Relaxed structures from a DFT study of P on N's site at the threading screw (c-type) dislocation in GaN (P63mc)

They can include metastable forms and reference structures, such as a clean host or a free molecule. Learned potentials proposed many of the starting structures, and made any amorphous part.

The host after the guest has left (336 Ga and 336 N atoms), relaxed in r2SCAN:
672
Lattice="17.5781 -19.2567 2.5678 20.6375 19.2567 -2.5087 0 0 10.3674" pbc="T T T"
N 15.378 13.294 -1.403
N 16.962 10.529 -1.34
N 23.308 10.571 -1.304
N 24.894 13.336 -1.295
N 20.136 10.549 -1.244
N 18.545 13.309 -1.199
N 21.72 13.326 -1.168
N 20.122 16.084 -0.966
N 23.295 16.096 -0.999
Ga 13.745 8.692 -0.914
Ga 26.513 8.745 -0.884
Ga 15.341 11.45 -0.807
Ga 15.34 5.944 -0.654
Ga 24.909 6.01 -0.666
Ga 16.936 8.699 -0.683
Ga 23.319 8.739 -0.663
Ga 24.919 11.485 -0.733
Ga 20.13 8.716 -0.595
Ga 18.531 11.457 -0.624
Ga 21.724 11.475 -0.6
Ga 16.931 14.208 -0.592
Ga 18.537 5.96 -0.502
Ga 21.728 5.977 -0.502
Ga 20.125 14.214 -0.473
Ga 23.319 14.226 -0.516
N 4.246 3.241 -0.253
Ga 16.95 3.209 -0.319
Ga 20.142 3.221 -0.265
Ga 23.33 3.236 -0.325
Ga 18.525 16.96 -0.267
Ga 21.707 16.967 -0.238
Ga 28.137 0.841 -0.05
Ga 12.198 0.46 0.023
Ga 15.385 0.464 -0.001
Ga 18.574 0.468 0.016
Ga 21.765 0.482 0.03
Ga 24.988 0.502 0.024
N 32.719 3.183 0.01
N 7.494 3.229 0.06
N 9.265 0.387 0.235
N 30.213 0.567 0.218
Ga 2.626 2.289 0.226
Ga 17.006 -2.286 0.333
Ga 23.392 -2.267 0.418
Ga 5.824 2.286 0.351
Ga 34.398 2.253 0.373
N 28.269 -3.163 0.529
Ga 13.825 -2.284 0.487
N 9.049 5.946 0.506
N 31.22 6.013 0.475
Ga 26.614 -2.22 0.666
N 29.48 3.429 0.666
N 10.616 8.7 0.701
N 29.651 8.757 0.739
Ga 24.984 -5.016 0.803
N 8.948 -3.143 0.776
Ga 31.079 2.457 0.812
N 10.737 3.21 0.811
Ga 32.839 5.024 0.849
N 7.429 -5.918 0.919
Ga 12.242 -5.022 0.911
Ga 10.634 -2.243 0.94
Ga 9.047 2.383 0.874
Ga 7.389 5.028 0.875
N 28.01 6.052 0.934
N 12.217 5.939 0.975
N 13.786 8.692 1.041
Ga 10.649 -7.765 1.143
Ga 26.566 -7.786 1.094
N 31.372 -3.172 1.14
N 26.46 8.771 1.071
N 15.383 11.441 1.146
Ga 28.165 -4.984 1.208
Ga 8.982 7.774 1.155
N 24.888 11.513 1.222
N 5.815 -3.16 1.312
N 15.365 5.915 1.303
N 24.858 6.012 1.288
N 16.956 8.683 1.271
N 23.29 8.745 1.29
N 18.547 11.46 1.329
Ga 29.734 -7.796 1.449
Ga 9.062 -4.981 1.363
N 13.795 3.132 1.442
N 26.357 3.314 1.355
Ga 10.578 5.019 1.394
Ga 29.662 5.158 1.351
N 20.127 8.707 1.358
N 21.715 11.488 1.353
N 16.977 14.221 1.363
N 23.307 14.259 1.439
Ga 7.475 -7.762 1.499
N 34.528 -3.174 1.486
Ga 29.838 -2.079 1.547
N 30.06 -0.188 1.457
N 18.541 5.931 1.452
N 21.71 5.956 1.451
Ga 12.159 7.78 1.54
N 20.138 14.237 1.48
Ga 31.325 -5.035 1.649
N 16.963 3.162 1.638
N 23.286 3.197 1.63
Ga 28.091 7.864 1.554
Ga 13.754 10.531 1.646
N 7.164 -0.371 1.661
Ga 27.925 2.261 1.747
N 20.133 3.18 1.69
Ga 26.512 10.594 1.72
N 18.574 16.997 1.686
N 21.727 17.005 1.716
Ga 5.874 -5.026 1.782
N 1.036 -0.407 1.839
N 4.17 -0.388 1.799
N 32.938 -0.345 1.779
Ga 26.489 5.14 1.84
Ga 15.341 7.777 1.842
Ga 15.367 13.26 1.827
Ga 7.398 -2.252 1.887
N 36.096 -0.408 1.89
Ga 13.745 5.022 1.872
Ga 24.907 7.851 1.857
Ga 16.945 10.524 1.888
Ga 23.323 10.577 1.928
Ga 24.926 13.33 1.934
N 12.249 0.287 1.978
N 15.409 0.392 1.954
N 18.577 0.416 1.972
N 21.741 0.432 1.987
N 24.911 0.439 1.988
Ga 18.536 7.789 2
Ga 21.727 7.813 2.006
Ga 20.134 10.547 1.986
Ga 18.545 13.283 2.028
Ga 32.93 -2.263 2.103
Ga 12.224 2.216 2.056
Ga 16.941 5.038 2.103
Ga 23.319 5.08 2.092
Ga 21.732 13.307 2.062
N 18.599 -16.024 2.245
Ga 4.251 -2.277 2.182
N 2.617 2.355 2.181
Ga 20.132 5.054 2.171
Ga 23.33 16.061 2.229
N 15.361 -16.041 2.3
N 17.014 -2.34 2.288
N 20.203 -2.329 2.28
Ga 8.806 0.341 2.308
Ga 15.373 2.285 2.323
N 5.803 2.381 2.3
Ga 24.895 2.37 2.302
N 34.423 2.366 2.33
Ga 20.143 16.04 2.265
N 13.837 -2.363 2.438
N 23.406 -2.319 2.38
Ga 18.549 2.299 2.408
Ga 21.723 2.32 2.415
N 16.988 -13.296 2.502
N 20.206 -13.287 2.511
N 18.611 -5.075 2.496
N 18.602 -10.553 2.61
N 17.006 -7.817 2.636
N 20.209 -7.811 2.627
N 15.418 -5.081 2.59
N 21.81 -5.067 2.552
N 26.626 -2.326 2.641
Ga 2.609 0.465 2.58
Ga 5.72 0.475 2.581
Ga 34.518 0.457 2.64
Ga 37.674 0.459 2.647
N 13.769 -13.302 2.653
N 23.422 -13.29 2.694
N 15.395 -10.559 2.686
N 21.811 -10.549 2.69
Ga 16.995 -0.457 2.709
Ga 20.156 -0.449 2.719
Ga 31.404 0.509 2.677
N 31.182 2.45 2.705
Ga 16.995 -16.975 2.79
N 13.813 -7.812 2.798
N 23.411 -7.805 2.768
N 25.009 -5.062 2.761
Ga 13.841 -0.462 2.758
Ga 23.286 -0.428 2.764
N 8.962 2.267 2.829
N 7.418 5.056 2.828
N 32.831 5.087 2.804
N 25.015 -10.55 2.924
N 12.202 -10.523 2.911
N 12.233 -5.089 2.863
N 10.681 -2.421 2.899
N 26.606 -7.789 3.05
Ga 18.608 -3.208 2.991
Ga 21.79 -3.198 3.039
Ga 26.193 -0.551 2.953
Ga 4.199 3.212 2.973
Ga 15.399 -14.237 3.122
Ga 18.598 -14.224 3.057
Ga 21.788 -14.222 3.147
N 10.61 -7.762 3.1
Ga 15.44 -3.213 3.074
Ga 10.716 -0.535 3.108
N 9.024 7.757 3.113
Ga 17.007 -11.479 3.239
Ga 20.196 -11.47 3.243
Ga 17.022 -5.967 3.211
Ga 20.203 -5.958 3.195
N 28.22 -5.008 3.166
Ga 24.976 -3.21 3.234
Ga 32.857 3.207 3.244
Ga 15.424 -8.726 3.345
Ga 18.608 -8.719 3.263
Ga 21.792 -8.713 3.332
Ga 23.385 -5.955 3.33
N 9.011 -4.986 3.324
Ga 7.375 3.175 3.271
N 29.607 5.063 3.303
Ga 13.817 -11.476 3.388
Ga 23.381 -11.47 3.407
N 29.781 -7.796 3.406
Ga 13.852 -5.974 3.388
Ga 12.302 -3.24 3.368
N 10.622 4.963 3.356
Ga 24.977 -8.711 3.547
N 7.429 -7.74 3.456
N 12.198 7.739 3.498
N 28.054 7.82 3.51
Ga 12.239 -8.696 3.574
Ga 26.58 -5.938 3.619
N 31.406 -5.064 3.603
N 29.942 -2.2 3.565
N 13.79 10.502 3.603
Ga 10.65 -11.437 3.685
Ga 10.655 -5.928 3.729
N 5.844 -4.973 3.74
Ga 28.271 -3.158 3.723
N 27.902 2.261 3.688
Ga 8.974 5.916 3.73
Ga 31.28 5.951 3.712
N 26.482 10.579 3.675
N 7.434 -2.168 3.845
Ga 29.617 3.193 3.821
N 13.792 4.977 3.83
N 26.445 5.067 3.795
N 15.375 7.749 3.798
N 24.886 7.818 3.812
N 16.984 10.497 3.842
N 15.435 13.208 3.78
Ga 9.061 -8.675 3.904
Ga 28.15 -8.718 3.875
Ga 10.566 8.681 3.929
N 20.145 10.541 3.938
N 23.311 10.568 3.881
N 24.897 13.335 3.889
Ga 29.756 -5.962 4.033
Ga 9.082 -3.162 3.981
N 12.239 2.171 4.002
Ga 10.561 3.13 4.003
N 23.297 5.042 4.048
N 18.556 7.764 3.953
N 21.722 7.793 3.959
Ga 29.697 8.73 3.967
N 18.571 13.286 3.981
N 21.73 13.321 4.016
Ga 7.477 -5.92 4.147
N 4.262 -2.229 4.137
N 33.034 -2.236 4.058
N 16.963 5.003 4.058
N 20.136 5.02 4.125
Ga 12.149 5.92 4.204
Ga 28.094 5.994 4.173
N 20.145 16.072 4.22
N 23.305 16.093 4.185
Ga 31.428 -3.266 4.322
N 15.379 2.241 4.277
N 24.852 2.28 4.254
Ga 13.746 8.678 4.27
Ga 26.511 8.744 4.304
N 18.552 2.259 4.362
N 21.718 2.271 4.369
Ga 15.365 11.392 4.386
Ga 5.9 -3.171 4.537
N 2.668 0.507 4.531
N 5.861 0.538 4.512
Ga 15.339 5.939 4.531
Ga 24.906 6.004 4.523
Ga 16.944 8.679 4.504
Ga 23.32 8.736 4.523
Ga 24.92 11.485 4.453
N 34.6 0.512 4.589
N 37.723 0.504 4.597
N 31.561 0.559 4.583
Ga 26.484 3.267 4.561
Ga 20.133 8.711 4.589
Ga 18.542 11.441 4.561
Ga 21.729 11.471 4.585
Ga 16.96 14.169 4.592
N 16.999 -16.909 4.746
Ga 34.552 -3.235 4.717
N 13.775 -0.512 4.713
N 16.974 -0.495 4.663
N 20.154 -0.487 4.672
N 23.321 -0.475 4.714
Ga 28.056 0.577 4.713
Ga 13.738 3.193 4.666
Ga 18.537 5.955 4.683
Ga 21.724 5.98 4.682
Ga 20.136 14.205 4.713
Ga 23.324 14.225 4.669
Ga 30.021 -0.55 4.804
N 26.435 -0.435 4.819
N 18.597 -3.231 4.945
Ga 7.513 -0.402 4.9
N 4.256 3.242 4.93
Ga 16.946 3.208 4.866
Ga 20.132 3.223 4.922
Ga 23.308 3.252 4.862
Ga 18.547 16.945 4.918
Ga 21.719 16.964 4.947
N 18.599 -14.172 5.011
N 15.391 -3.235 5.03
N 21.806 -3.224 4.993
Ga 4.272 -0.447 5.034
N 15.396 -14.174 5.076
N 21.797 -14.167 5.1
N 20.208 -5.967 5.149
Ga 1.086 -0.459 5.07
Ga 33.041 -0.492 5.065
Ga 36.15 -0.471 5.122
N 10.467 -0.407 5.088
N 17 -11.442 5.192
N 20.203 -11.439 5.196
N 18.605 -8.706 5.216
N 17.002 -5.971 5.165
N 25.034 -3.207 5.188
Ga 12.197 0.459 5.208
Ga 15.38 0.463 5.183
Ga 18.559 0.467 5.202
Ga 21.725 0.483 5.226
N 7.499 3.229 5.243
N 32.852 3.243 5.195
N 13.796 -11.442 5.342
N 15.4 -8.707 5.299
N 21.81 -8.707 5.286
N 13.794 -5.964 5.344
N 23.415 -5.965 5.285
N 12.167 -3.206 5.331
Ga 24.858 0.544 5.264
N 23.404 -11.454 5.361
N 9.267 0.389 5.418
Ga 2.64 2.29 5.409
Ga 15.407 -16.056 5.52
Ga 18.597 -16.048 5.471
N 12.195 -8.698 5.53
N 25.005 -8.729 5.502
Ga 17.002 -2.288 5.517
Ga 20.188 -2.284 5.507
Ga 5.831 2.286 5.535
N 10.599 -11.454 5.644
N 26.601 -5.984 5.575
Ga 23.381 -2.269 5.602
Ga 34.49 2.27 5.554
Ga 17.004 -13.303 5.729
Ga 20.189 -13.298 5.739
N 10.589 -5.931 5.688
Ga 18.605 -5.04 5.726
N 28.254 -3.246 5.673
Ga 13.823 -2.286 5.671
N 9.05 5.943 5.69
N 31.227 5.953 5.667
Ga 18.601 -10.548 5.84
N 28.187 -8.747 5.832
Ga 15.422 -5.041 5.821
Ga 21.79 -5.035 5.781
Ga 31.308 2.245 5.823
N 29.578 3.133 5.8
Ga 13.82 -13.302 5.879
Ga 23.372 -13.308 5.92
Ga 15.416 -10.55 5.915
Ga 21.787 -10.548 5.919
N 9.016 -8.689 5.861
Ga 17.012 -7.796 5.866
Ga 20.198 -7.793 5.856
Ga 26.602 -2.257 5.893
N 10.615 8.69 5.885
N 29.651 8.731 5.923
Ga 13.829 -7.792 6.03
Ga 23.383 -7.794 5.996
N 29.791 -5.999 5.992
Ga 24.975 -5.027 5.992
N 8.949 -3.143 5.96
N 10.741 3.209 5.995
Ga 32.88 5.021 6.04
Ga 12.232 -10.543 6.141
N 7.429 -5.918 6.103
Ga 12.242 -5.023 6.096
Ga 10.634 -2.243 6.124
Ga 9.051 2.383 6.058
Ga 7.391 5.027 6.059
N 28.059 5.958 6.122
Ga 24.971 -10.566 6.15
N 12.219 5.936 6.16
N 13.788 8.687 6.226
Ga 10.647 -7.766 6.328
Ga 26.555 -7.811 6.274
N 31.561 -3.411 6.259
Ga 8.98 7.769 6.34
N 26.481 8.734 6.258
N 15.377 11.44 6.339
Ga 28.131 -5.077 6.383
N 24.895 11.5 6.407
Ga 9.062 -4.981 6.548
N 5.819 -3.16 6.496
N 26.486 3.151 6.518
Ga 29.697 4.974 6.466
N 15.368 5.913 6.487
N 24.896 5.955 6.475
N 16.958 8.682 6.458
N 20.133 8.702 6.543
N 23.307 8.724 6.476
N 18.549 11.454 6.514
N 21.719 11.481 6.538
N 16.969 14.201 6.545
Ga 29.733 -7.829 6.633
Ga 29.884 -2.654 6.644
N 30.453 -0.826 6.624
N 13.797 3.131 6.627
Ga 10.58 5.018 6.579
N 18.546 5.929 6.637
N 21.724 5.946 6.637
N 23.305 14.256 6.624
Ga 7.474 -7.762 6.684
N 34.587 -3.225 6.667
Ga 12.159 7.777 6.725
Ga 28.112 7.8 6.732
N 20.131 14.235 6.667
N 7.17 -0.37 6.845
N 16.967 3.161 6.823
N 23.321 3.183 6.82
Ga 13.749 10.527 6.833
Ga 31.386 -5.186 6.87
N 20.144 3.177 6.877
Ga 26.519 10.571 6.901
N 18.527 16.988 6.873
N 21.707 17.004 6.902
Ga 5.876 -5.026 6.967
N 33.169 -0.465 7.009
N 1.066 -0.411 7.024
N 4.182 -0.388 6.984
Ga 26.528 5.042 6.998
Ga 15.342 7.776 7.027
Ga 24.926 7.814 7.038
Ga 15.341 13.273 7.013
Ga 7.4 -2.251 7.071
N 36.174 -0.426 7.077
N 15.408 0.391 7.139
Ga 28.068 2.169 7.069
Ga 13.748 5.021 7.057
Ga 16.942 10.526 7.075
Ga 23.329 10.564 7.111
Ga 24.925 13.323 7.117
N 12.25 0.287 7.163
N 27.984 0.253 7.232
N 18.575 0.415 7.157
N 21.74 0.423 7.18
N 24.884 0.406 7.206
Ga 12.226 2.215 7.241
Ga 18.539 7.788 7.185
Ga 21.734 7.806 7.191
Ga 20.136 10.544 7.171
Ga 18.537 13.279 7.214
Ga 21.728 13.305 7.246
Ga 32.961 -2.371 7.275
Ga 16.945 5.038 7.288
Ga 23.333 5.064 7.283
N 18.624 -16.016 7.426
Ga 4.256 -2.277 7.366
N 2.628 2.356 7.366
Ga 20.139 5.051 7.357
Ga 20.117 16.044 7.447
Ga 23.318 16.061 7.413
N 15.421 -16.016 7.477
N 17.008 -2.34 7.472
N 20.19 -2.331 7.463
Ga 8.81 0.342 7.492
Ga 15.375 2.284 7.508
Ga 24.927 2.317 7.495
N 34.478 2.337 7.515
N 5.809 2.382 7.485
N 13.833 -2.364 7.622
N 23.371 -2.331 7.557
Ga 18.555 2.298 7.592
Ga 21.74 2.31 7.597
N 17.003 -13.286 7.684
N 20.213 -13.284 7.694
N 18.605 -5.076 7.68
N 21.796 -5.072 7.736
Ga 31.599 0.323 7.738
N 13.793 -13.284 7.838
N 18.604 -10.55 7.793
N 17.005 -7.816 7.82
N 20.205 -7.812 7.81
N 15.414 -5.083 7.774
N 26.547 -2.361 7.839
Ga 2.625 0.465 7.767
Ga 5.727 0.476 7.766
Ga 37.712 0.456 7.837
N 31.3 2.204 7.806
N 23.424 -13.294 7.877
N 15.399 -10.553 7.87
N 21.81 -10.552 7.873
N 24.981 -5.076 7.947
Ga 13.841 -0.463 7.942
Ga 16.995 -0.457 7.894
Ga 20.158 -0.45 7.905
Ga 34.621 0.44 7.852
Ga 17.031 -16.969 7.973
N 13.808 -7.818 7.983
N 23.402 -7.814 7.951
N 12.229 -5.092 8.047
Ga 23.314 -0.442 7.954
N 8.966 2.269 8.015
N 32.836 5.038 7.999
N 7.42 5.059 8.013
N 25.008 -10.565 8.106
N 12.194 -10.54 8.097
N 10.678 -2.423 8.084
Ga 26.443 -0.439 8.063
Ga 18.607 -14.22 8.24
N 26.583 -7.831 8.229
Ga 18.601 -3.208 8.175
Ga 21.773 -3.202 8.221
Ga 29.364 -0.682 8.171
Ga 4.206 3.214 8.158
Ga 15.42 -14.224 8.304
Ga 21.791 -14.223 8.331
N 10.606 -7.77 8.285
N 28.146 -5.124 8.336
Ga 15.437 -3.214 8.258
Ga 10.717 -0.537 8.294
N 9.027 7.762 8.297
Ga 17.011 -11.473 8.422
Ga 20.196 -11.47 8.427
Ga 18.606 -8.718 8.447
Ga 17.019 -5.967 8.396
Ga 20.194 -5.961 8.379
Ga 24.935 -3.202 8.41
Ga 32.854 3.138 8.398
N 29.645 5.073 8.422
Ga 15.424 -8.724 8.53
Ga 21.786 -8.718 8.516
Ga 23.367 -5.963 8.513
N 9.008 -4.99 8.508
N 29.676 -2.55 8.547
Ga 7.378 3.178 8.456
N 10.624 4.967 8.541
Ga 13.823 -11.471 8.573
Ga 23.377 -11.477 8.592
N 7.43 -7.751 8.641
N 29.776 -7.815 8.589
Ga 13.848 -5.978 8.572
Ga 12.299 -3.243 8.552
Ga 24.959 -8.733 8.734
N 12.2 7.746 8.683
N 28.064 7.818 8.686
Ga 12.233 -8.707 8.756
Ga 26.52 -5.998 8.814
N 31.368 -5.062 8.82
N 13.784 10.521 8.788
Ga 10.642 -11.475 8.866
Ga 10.652 -5.934 8.913
N 5.842 -4.977 8.924
Ga 28.038 -3.307 8.925
Ga 8.976 5.921 8.915
Ga 31.293 5.96 8.881
N 26.483 10.578 8.855
N 7.428 -2.17 9.03
N 27.976 2.363 8.973
N 13.793 4.98 9.014
N 26.45 5.075 8.951
N 15.373 7.757 8.982
N 24.887 7.819 8.99
Ga 9.059 -8.694 9.087
Ga 28.142 -8.73 9.061
Ga 29.588 3.313 9.115
N 18.549 7.774 9.137
N 21.721 7.793 9.143
Ga 10.568 8.692 9.112
Ga 29.702 8.731 9.149
Ga 29.723 -5.98 9.219
Ga 9.078 -3.165 9.166
N 32.945 -2.337 9.224
N 12.241 2.173 9.186
Ga 10.563 3.133 9.187
N 16.964 5.006 9.242
N 23.306 5.033 9.236
Ga 7.475 -5.927 9.33
N 4.253 -2.23 9.322
N 20.138 5.022 9.309
Ga 28.096 6.001 9.344
N 24.896 2.268 9.446
Ga 12.15 5.925 9.387
Ga 31.255 -3.21 9.539
N 15.382 2.242 9.461
N 18.559 2.26 9.546
N 21.733 2.269 9.55
N 30.974 -0.235 9.584
Ga 5.894 -3.173 9.721
N 2.644 0.504 9.719
N 5.85 0.537 9.698
N 16.983 -0.493 9.848
N 34.437 0.468 9.793
N 37.66 0.491 9.79
Ga 13.74 3.195 9.849
Ga 26.489 3.314 9.774
N 17.022 -16.912 9.933
Ga 34.5 -3.253 9.892
N 13.779 -0.511 9.898
N 20.179 -0.484 9.859
N 23.385 -0.474 9.91
N 26.654 -0.451 10.028
N 18.602 -3.229 10.13
Ga 7.507 -0.403 10.085
N 18.604 -14.17 10.195
N 15.394 -3.234 10.214
N 21.812 -3.22 10.18
Ga 32.827 -0.578 10.186
Ga 4.257 -0.447 10.218
N 15.405 -14.178 10.261
N 21.801 -14.164 10.285
N 17.004 -5.97 10.35
N 20.211 -5.965 10.334
Ga 1.051 -0.459 10.255
Ga 36.062 -0.478 10.308
N 10.466 -0.407 10.273
N 17.002 -11.442 10.376
N 20.206 -11.437 10.38
N 18.607 -8.705 10.4
N 25.038 -3.2 10.377
N 13.796 -11.455 10.529
N 23.407 -11.45 10.546
N 15.4 -8.71 10.484
N 21.812 -8.705 10.471
N 13.796 -5.962 10.528
N 23.419 -5.961 10.471
N 12.168 -3.205 10.515
Ga 15.426 -16.057 10.709
Ga 18.609 -16.046 10.657
N 12.198 -8.697 10.712
N 25.012 -8.72 10.691
Ga 20.195 -2.282 10.691
N 10.609 -11.45 10.821
N 26.618 -5.957 10.773
Ga 17.008 -13.303 10.914
Ga 20.192 -13.296 10.924
N 10.59 -5.93 10.871
Ga 18.607 -5.039 10.91
Ga 18.602 -10.547 11.024
N 9.018 -8.689 11.043
N 28.191 -8.735 11.017
Ga 20.2 -7.791 11.04
Ga 15.424 -5.04 11.005
Ga 21.795 -5.032 10.965
Ga 13.82 -13.321 11.062
Ga 23.375 -13.304 11.105
Ga 15.416 -10.556 11.099
Ga 21.789 -10.545 11.103
Ga 17.013 -7.797 11.051
Ga 13.831 -7.791 11.212
Ga 23.387 -7.789 11.181
N 29.781 -5.966 11.175
Ga 24.975 -10.558 11.336
Ga 12.238 -10.54 11.322
